Relaxed surfaces of SrPd5 (P6/mmm)

Miller indices refer to the conventional cell with roughly a = 5.3 Å, c = 4.3 Å. A slab's termination, or an adsorbate's site, needn't be the most stable one. Unless it was free, the lattice is the bulk crystal's, which may come from another functional.

A (10-10) slab (15 Pd and 3 Sr atoms), relaxed in LDA with the first 6 atoms held:
18
Lattice="4.3177 0 0 0 5.2981 0 0 0 27.6355" pbc="T T F"
Pd 0 2.649 12.288
Pd 2.159 1.325 13.053
Pd 2.159 3.974 13.053
Pd 0 0 13.818
Pd 2.159 0 15.347
Sr 0 2.649 15.347
Pd 0 0 7.97
Pd 2.159 1.305 8.513
Pd 2.159 3.993 8.513
Pd 0 2.649 9.083
Sr 0 0 10.799
Pd 2.159 2.649 10.761
Pd 0 0 16.835
Pd 2.159 1.323 17.657
Pd 2.159 3.975 17.657
Pd 0 2.649 18.414
Sr 0 0 19.793
Pd 2.159 2.649 19.948

A (11-21) slab (50 Pd and 10 Sr atoms), relaxed in LDA:
60
Lattice="6.8347 0 0 -1.3483 13.6027 0 0 0 26.6898" pbc="T T F"
Pd 6.428 0.364 7.887
Sr 4.202 2.402 8.831
Pd 1.949 0.213 8.933
Pd 0.605 2.499 8.851
Pd 6.164 4.91 8.949
Pd 3.788 5.974 8.864
Pd 1.235 6.988 8.948
Pd -0.077 9.226 8.873
Sr 3.518 9.178 8.886
Pd 5.467 11.622 8.923
Pd 3.075 12.747 8.864
Pd 1.758 4.614 9.911
Pd 1.059 11.404 9.897
Pd 2.079 2.243 11.037
Pd 4.134 4.519 11.039
Sr 6.823 -0.001 11.13
Pd -0.309 3.424 11.106
Pd 2.738 6.78 11.114
Pd 1.4 9.054 11.056
Pd -0.993 10.204 11.107
Pd 3.447 11.305 11.052
Pd 2.054 13.572 11.107
Sr -0.664 6.8 11.18
Pd 4.452 2.162 12.2
Pd 3.771 8.961 12.229
Pd 2.39 0.932 13.337
Pd 0.019 2.085 13.334
Sr 2.054 4.331 13.345
Pd 5.471 4.331 13.345
Sr 1.379 11.132 13.345
Pd 4.797 11.132 13.345
Pd 3.42 13.386 13.339
Pd 4.088 6.577 13.356
Pd 1.717 7.729 13.353
Pd -0.662 8.878 13.351
Pd -0.345 6.5 14.49
Pd -1.012 13.303 14.461
Sr 4.771 1.862 15.51
Pd 1.369 1.881 15.576
Pd 4.416 5.238 15.584
Pd 0.705 8.692 15.583
Sr 4.119 8.662 15.56
Pd -0.688 10.959 15.638
Pd 3.752 12.06 15.583
Pd 1.359 13.21 15.634
Pd -0.027 4.142 15.651
Pd 2.028 6.418 15.653
Pd 2.349 4.047 16.779
Pd 1.7 10.86 16.793
Pd 2.872 1.674 17.742
Pd 4.778 3.752 17.741
Pd 0.319 2.687 17.825
Pd 3.502 6.163 17.839
Pd 2.159 8.449 17.757
Pd -0.316 9.517 17.826
Pd 4.126 10.642 17.767
Pd 2.836 13.038 17.817
Sr -0.759 13.086 17.804
Sr -0.095 6.259 17.859
Pd 4.514 8.297 18.803

A (11-20) slab (25 Pd and 5 Sr atoms), relaxed in LDA:
30
Lattice="4.3177 0 0 0 9.1766 0 0 0 28.6453" pbc="T T F"
Pd 2.159 2.282 7.813
Pd 0 1.431 9.014
Sr 0 4.504 9.05
Pd 0 7.726 9.21
Pd 2.159 9.157 9.151
Pd 2.159 6.849 10.298
Pd 2.159 2.31 10.385
Pd 2.159 4.604 11.648
Pd 0 6.131 11.619
Sr 0 0.036 11.707
Pd 0 3.099 11.719
Pd 2.159 2.305 13.005
Pd 2.159 6.884 12.982
Pd 2.159 0.001 14.323
Pd 0 1.557 14.323
Sr 0 4.626 14.323
Pd 0 7.65 14.323
Pd 2.159 2.305 15.64
Pd 2.159 6.884 15.664
Sr 0 0.036 16.939
Pd 0 3.099 16.926
Pd 2.159 4.604 16.997
Pd 0 6.131 17.026
Pd 2.159 2.31 18.26
Pd 2.159 6.849 18.348
Pd 0 7.726 19.436
Pd 2.159 9.157 19.494
Pd 0 1.431 19.632
Sr 0 4.504 19.596
Pd 2.159 2.282 20.833

A (20-21) slab (60 Pd and 12 Sr atoms), relaxed in LDA:
72
Lattice="10.1312 0 0 -2.7707 10.2276 0 0 0 27.5556" pbc="T T F"
Sr 0.016 0.008 7.975
Pd 2.235 8.834 8.522
Pd 3.582 3.716 8.569
Pd 1.114 2.952 8.708
Pd -0.288 8.248 8.715
Pd 6.865 0.499 8.773
Pd 6.119 2.993 8.765
Pd 5.405 5.619 8.768
Pd 4.797 8.138 8.78
Pd 8.633 2.4 9.141
Pd 7.296 7.399 9.109
Sr 3.797 1.015 9.724
Sr 2.309 6.123 9.728
Pd 7.468 4.76 10.154
Pd 5.938 9.851 10.454
Pd -0.199 4.062 10.729
Pd -0.903 6.614 10.719
Pd -1.664 9.147 10.745
Pd 0.422 1.494 10.757
Pd 4.887 4.077 10.822
Pd 3.428 9.147 10.795
Pd 2.32 3.329 11.041
Pd 0.884 8.51 11.08
Sr 6.004 7.061 11.727
Sr 7.355 2.047 11.767
Pd 2.313 0.613 12.377
Pd 0.878 5.745 12.478
Pd 8.454 5.038 12.696
Pd 4.13 2.491 12.773
Pd 3.4 5.035 12.77
Pd 2.717 7.599 12.788
Pd 2.062 10.164 12.788
Pd 7.133 10.163 12.783
Pd 4.605 9.462 13.09
Pd 5.945 4.373 13.181
Sr 0.919 2.981 13.762
Sr -0.486 8.114 13.794
Pd 4.621 6.723 14.374
Pd 5.96 1.634 14.466
Pd 3.432 0.933 14.772
Pd 8.503 0.932 14.767
Pd 7.848 3.497 14.768
Pd 7.165 6.061 14.786
Pd 6.435 8.605 14.783
Pd 2.111 6.058 14.859
Pd -0.444 5.351 15.078
Pd 0.892 0.255 15.179
Sr 4.561 4.035 15.829
Sr 3.21 9.049 15.788
Pd -0.45 2.585 16.476
Pd -1.886 7.766 16.514
Pd 5.678 7.019 16.734
Pd 2.098 1.949 16.81
Pd 7.137 1.949 16.761
Pd 1.337 4.482 16.837
Pd 0.633 7.034 16.826
Pd 0.012 9.601 16.799
Pd 4.627 1.245 17.102
Pd 3.097 6.336 17.401
Sr 8.256 4.973 17.827
Sr 6.768 10.081 17.832
Pd 3.269 3.697 18.447
Pd 1.932 8.696 18.415
Pd 6.471 0.369 18.783
Pd 0.722 2.848 18.84
Pd 5.768 2.958 18.776
Pd 5.16 5.477 18.788
Pd -0.68 8.144 18.847
Pd 4.446 8.103 18.791
Pd 8.33 2.262 19.034
Pd 6.983 7.379 18.987
Sr 3.189 0.86 19.58

A (30-31) slab (80 Pd and 16 Sr atoms), relaxed in LDA:
96
Lattice="5.2981 0 0 0 27.4837 0 0 0 26.9333" pbc="T T F"
Pd 2.649 25.407 7.828
Pd 1.295 6.73 8.51
Pd 4.003 6.73 8.51
Pd 1.356 20.525 8.478
Pd 3.942 20.525 8.478
Sr 0 27.307 8.537
Pd 2.649 4.483 8.628
Sr 2.649 13.821 8.617
Pd 0 18.259 8.601
Pd 2.649 22.809 8.566
Pd 0 8.993 8.673
Pd 2.649 1.98 9.147
Pd 0 15.73 9.093
Pd 2.649 8.724 9.547
Pd 0 22.458 9.591
Pd 1.308 10.949 9.813
Pd 3.99 10.949 9.813
Sr 0 4.151 9.912
Pd 0 13.188 9.933
Sr 2.649 17.963 9.883
Pd 1.33 24.666 9.935
Pd 3.968 24.666 9.935
Pd 2.649 26.958 9.924
Pd 0 19.933 10.644
Pd 2.649 6.156 10.665
Pd 0 17.322 11.237
Pd 1.32 1.27 11.321
Pd 3.979 1.27 11.321
Pd 2.649 3.557 11.292
Sr 0 8.121 11.327
Pd 2.649 12.692 11.297
Pd 1.327 15.03 11.275
Pd 3.971 15.03 11.275
Sr 2.649 21.888 11.289
Pd 0 26.438 11.381
Pd 2.649 10.109 11.945
Pd 0 23.833 12.01
Sr 0 12.189 12.738
Pd 1.324 19.067 12.742
Pd 3.974 19.067 12.742
Pd 0 3.047 12.809
Pd 1.327 5.321 12.781
Pd 3.971 5.321 12.781
Pd 2.649 7.619 12.79
Pd 2.649 16.789 12.764
Pd 0 21.351 12.825
Sr 2.649 25.946 12.785
Pd 2.649 14.236 13.434
Pd 0 0.512 13.499
Pd 0 7.129 14.143
Pd 2.649 11.701 14.125
Sr 0 16.285 14.148
Pd 2.649 20.881 14.108
Sr 2.649 2.559 14.195
Pd 1.322 9.427 14.152
Pd 3.976 9.427 14.152
Pd 1.325 23.164 14.191
Pd 3.973 23.164 14.191
Pd 0 25.443 14.169
Pd 2.649 18.399 14.923
Pd 0 4.639 14.988
Pd 0 2.056 15.636
Sr 2.649 6.627 15.606
Pd 0 11.191 15.641
Pd 1.329 13.478 15.612
Pd 3.969 13.478 15.612
Pd 2.649 15.794 15.552
Sr 0 20.344 15.645
Pd 2.649 24.909 15.696
Pd 1.322 27.202 15.659
Pd 3.976 27.202 15.659
Pd 0 8.592 16.268
Pd 2.649 22.299 16.29
Pd 2.649 1.56 17
Sr 2.649 10.597 17.021
Pd 0 15.274 17.009
Pd 1.319 17.565 16.998
Pd 3.979 17.565 16.998
Pd 1.341 3.799 17.12
Pd 3.957 3.799 17.12
Sr 0 24.269 17.051
Pd 2.649 19.773 17.343
Pd 0 6.023 17.386
Pd 0 12.767 17.787
Pd 2.649 26.502 17.841
Sr 0 0.927 18.317
Pd 2.649 5.754 18.26
Pd 0 10.265 18.305
Pd 2.649 23.972 18.333
Pd 1.354 8.018 18.423
Pd 3.944 8.018 18.423
Sr 2.649 14.925 18.396
Pd 0 19.423 18.368
Pd 1.293 21.707 18.455
Pd 4.005 21.707 18.455
Pd 0 16.824 19.106

A (0001) slab (20 Pd and 4 Sr atoms), relaxed in LDA with the first 12 atoms held:
24
Lattice="5.2981 0 0 -2.6491 4.5883 0 0 0 30.5121" pbc="T T F"
Pd 2.649 0 12.018
Pd -1.325 2.294 12.018
Pd 1.325 2.294 12.018
Sr 0 0 14.177
Pd 2.649 1.529 14.177
Pd 0 3.059 14.177
Pd 2.649 0 16.335
Pd -1.325 2.294 16.335
Pd 1.325 2.294 16.335
Sr 0 0 18.494
Pd 2.649 1.529 18.494
Pd 0 3.059 18.494
Pd 2.649 0 7.744
Pd -1.325 2.294 7.744
Pd 1.325 2.294 7.744
Sr 0 0 9.716
Pd 2.649 1.529 9.887
Pd 0 3.059 9.887
Pd 2.649 0 20.653
Pd -1.325 2.294 20.653
Pd 1.325 2.294 20.653
Sr 0 0 22.576
Pd 2.649 1.529 22.836
Pd 0 3.059 22.836

A (21-30) slab (60 Pd and 12 Sr atoms), relaxed in LDA:
72
Lattice="8.6355 0 0 0 14.0176 0 0 0 25.8053" pbc="T T F"
Pd 2.195 6.989 7.894
Sr 8.62 13.989 8.018
Pd 8.627 10.896 8.454
Pd 4.326 10.959 8.537
Pd 2.135 2.602 8.613
Pd 6.498 2.558 8.609
Pd 2.172 9.531 8.685
Pd 6.468 9.522 8.766
Pd 8.627 8.098 8.871
Pd 4.331 8.114 8.97
Sr 0.073 5.049 9.312
Sr 4.246 4.953 9.478
Pd 2.108 11.981 9.465
Pd 6.528 11.988 9.483
Pd 4.314 1.844 9.883
Pd 8.633 2.127 10.059
Pd 6.494 7.429 10.245
Pd 4.312 13.114 10.225
Pd 2.086 0.501 10.278
Pd 6.543 0.496 10.294
Pd 2.142 7.537 10.388
Pd 0.004 12.923 10.741
Pd 2.244 2.983 11.176
Pd 6.387 2.979 11.169
Sr 0.013 9.944 11.217
Sr 4.302 10.084 11.259
Pd 4.327 7.028 11.713
Pd 8.626 6.953 11.741
Pd 2.182 5.492 12.041
Pd 6.45 5.483 12
Pd 2.289 12.547 12.045
Pd 6.343 12.552 12.049
Pd 8.633 4.034 12.132
Pd 4.319 4.009 12.458
Sr 4.315 0.955 12.836
Pd 6.477 8.018 12.854
Sr 8.633 1.048 12.97
Pd 2.16 8.002 12.951
Pd 0.001 12.011 13.348
Pd 4.315 11.986 13.673
Pd 2.026 3.468 13.757
Pd 6.607 3.473 13.76
Pd 2.132 10.537 13.805
Pd 6.5 10.528 13.765
Pd 0.009 8.992 14.093
Pd 4.308 9.067 14.065
Sr 8.62 5.936 14.546
Sr 4.33 6.076 14.589
Pd 2.07 13.041 14.636
Pd 6.562 13.037 14.629
Pd 4.322 3.097 15.064
Pd 6.46 8.483 15.417
Pd 2.225 1.507 15.512
Pd 6.404 1.501 15.527
Pd 8.63 2.906 15.58
Pd 2.177 8.592 15.56
Pd 4.315 13.893 15.746
Pd 8.632 0.159 15.922
Pd 2.21 4.032 16.323
Pd 6.425 4.039 16.34
Sr 8.564 11.067 16.327
Sr 4.391 10.971 16.493
Pd 0.013 7.906 16.836
Pd 4.31 7.922 16.934
Pd 2.15 6.498 17.039
Pd 6.489 6.489 17.12
Pd 6.452 13.418 17.192
Pd 2.18 13.463 17.196
Pd 0.009 5.061 17.269
Pd 4.309 5.124 17.352
Sr 4.302 2.031 17.787
Pd 6.513 9.031 17.912

A (21-31) slab (70 Pd and 14 Sr atoms), relaxed in LDA:
84
Lattice="10.1312 0 0 -4.5899 12.8758 0 0 0 26.6649" pbc="T T F"
Pd -0.517 2.413 7.834
Pd 7.715 4.183 8.18
Pd 5.438 10.751 8.195
Pd 5.271 4.885 8.533
Pd 2.949 11.32 8.53
Sr 6.518 1.492 8.579
Pd 0.135 4.867 8.608
Sr 4.135 7.988 8.575
Pd -2.166 11.295 8.634
Pd 2.663 5.326 9.15
Pd 0.363 11.743 9.14
Pd 0.859 7.222 9.323
Pd 3.155 0.765 9.363
Pd 1.457 2.777 9.514
Pd -0.886 9.246 9.624
Sr 0.055 0.085 10.079
Pd 3.95 3.205 10.075
Sr -2.197 6.453 10.072
Pd 1.651 9.634 10.087
Pd 6.699 9.61 10.113
Pd -1.111 3.21 10.217
Pd 4.166 10.225 10.631
Pd 6.461 3.78 10.651
Pd 4.602 5.631 10.929
Pd 2.295 12.073 10.935
Pd 5.054 1.079 11.175
Pd 2.76 7.488 11.158
Pd 7.585 1.629 11.74
Pd 2.517 1.685 11.729
Pd 0.245 8.074 11.719
Pd 5.291 8.064 11.699
Sr 1.372 4.839 11.758
Sr -0.92 11.314 11.754
Pd -2.287 8.598 12.217
Pd -0.008 2.166 12.309
Pd 5.994 10.481 12.516
Pd 8.282 4.052 12.565
Pd 6.462 5.948 12.769
Pd 4.166 12.364 12.774
Pd 1.147 0.051 13.332
Pd 6.213 0.051 13.332
Sr 5.058 3.281 13.334
Pd -1.147 6.489 13.332
Pd 3.918 6.489 13.332
Sr 2.778 9.697 13.331
Pd 3.671 0.614 13.891
Pd 1.374 7.03 13.895
Pd 1.842 2.497 14.149
Pd -0.446 8.926 14.1
Pd -0.008 4.38 14.448
Pd -2.287 10.812 14.356
Sr 8.756 1.664 14.911
Pd 7.591 4.904 14.946
Sr 6.464 8.139 14.907
Pd 0.251 11.349 14.925
Pd 5.319 11.293 14.936
Pd 2.545 4.914 14.966
Pd 5.077 5.49 15.507
Pd 2.782 11.899 15.489
Pd 5.541 0.905 15.73
Pd 3.235 7.347 15.735
Pd 3.671 2.753 16.034
Pd 1.375 9.198 16.014
Pd -1.184 9.768 16.447
Sr 2.24 0.017 16.586
Pd 6.186 3.344 16.578
Pd 1.137 3.369 16.552
Sr -0.098 6.525 16.593
Pd 3.886 9.773 16.589
Pd 8.722 3.732 17.04
Pd 6.379 10.201 17.151
Pd 6.977 5.756 17.342
Pd 4.682 12.213 17.302
Pd 7.473 1.235 17.525
Pd 5.173 7.652 17.515
Pd -0.129 1.683 18.031
Pd 4.887 1.658 18.135
Sr 3.702 4.99 18.09
Pd -2.43 8.112 18.057
Pd 2.565 8.093 18.132
Sr 1.319 11.487 18.086
Pd 2.399 2.227 18.47
Pd 0.121 8.795 18.485
Pd -1.778 10.565 18.83
